Relaxed structures: InAs0.75P0.25/InAs0.375P0.625 on InP(001)

Each layer is strained to the substrate's lattice, and an alloy is one quasirandom cell.

A superlattice of the two layers (As29In48P19), relaxed in r2SCAN:
96
Lattice="8.3226 0 0 0 8.3226 0 0 0 36.7253" pbc="T T T"
In 4.21 4.166 0.832
In 8.273 4.206 0.82
In 4.17 8.319 0.787
In 8.314 8.277 0.775
As 2.081 4.18 2.347
As 2.081 8.303 2.347
P 6.242 4.181 2.353
As 6.243 8.305 2.352
In 6.248 2.123 3.838
In 2.075 2.081 3.894
In 6.203 6.202 3.896
In 2.127 6.24 3.952
As 4.183 2.085 5.43
As 8.301 2.086 5.441
P 4.187 6.235 5.447
As 8.305 6.237 5.443
In 8.275 -0.001 7.003
In 4.205 4.197 6.968
In 8.28 4.162 7.012
In 4.21 8.285 6.959
As 2.092 4.165 8.504
P 6.231 4.166 8.508
As 2.092 8.318 8.505
P 6.23 8.318 8.508
In 6.235 2.08 9.979
In 6.24 6.242 9.986
In 2.085 2.087 10.069
In 2.08 6.236 10.075
As 4.188 2.092 11.597
As 8.294 2.092 11.598
As 4.187 6.232 11.597
As 8.295 6.231 11.598
In 4.168 0.001 13.141
In 4.207 4.162 13.181
In 8.274 4.167 13.193
In 8.315 8.318 13.153
As 2.087 4.17 14.712
P 6.233 4.171 14.712
As 2.088 8.313 14.715
As 6.234 8.316 14.716
In 6.23 2.125 16.213
In 6.199 6.201 16.245
In 2.091 2.082 16.273
In 2.129 6.239 16.306
As 4.185 2.088 17.826
As 8.298 2.089 17.795
P 4.188 6.234 17.801
As 8.302 6.235 17.79
In 4.206 4.214 19.348
In 4.215 8.269 19.332
In 8.269 8.321 19.349
In 8.279 4.164 19.365
As 2.083 8.304 20.85
As 2.084 4.18 20.87
P 6.24 4.179 20.878
P 6.24 8.305 20.875
In 6.234 2.08 22.325
In 2.091 2.076 22.398
In 6.28 6.242 22.378
In 2.042 6.247 22.45
As 4.182 2.079 23.94
As 8.304 2.079 23.922
As 4.179 6.243 23.938
P 8.304 6.243 23.925
In 8.317 4.207 25.444
In 8.317 8.277 25.445
In 4.165 4.163 25.503
In 4.166 8.321 25.505
P 2.062 4.176 26.944
P 6.26 4.176 26.944
P 2.062 8.308 26.944
P 6.26 8.308 26.944
In 2.033 2.08 28.398
In 6.287 2.08 28.382
In 2.078 6.242 28.444
In 6.245 6.243 28.427
As 4.17 2.079 29.91
P 8.311 2.078 29.907
P 4.172 6.244 29.903
P 8.312 6.244 29.906
In 4.205 4.21 31.422
In 8.282 4.162 31.369
In 4.201 8.274 31.43
In 8.287 8.321 31.377
As 2.063 4.179 32.912
P 6.263 4.178 32.912
As 2.064 8.304 32.935
P 6.263 8.306 32.917
In 6.251 2.082 34.364
In 6.298 6.241 34.416
In 2.076 2.092 34.46
In 2.022 6.23 34.514
As 4.192 2.094 35.972
As 8.295 2.093 35.996
As 4.188 6.229 35.965
P 8.291 6.229 35.999
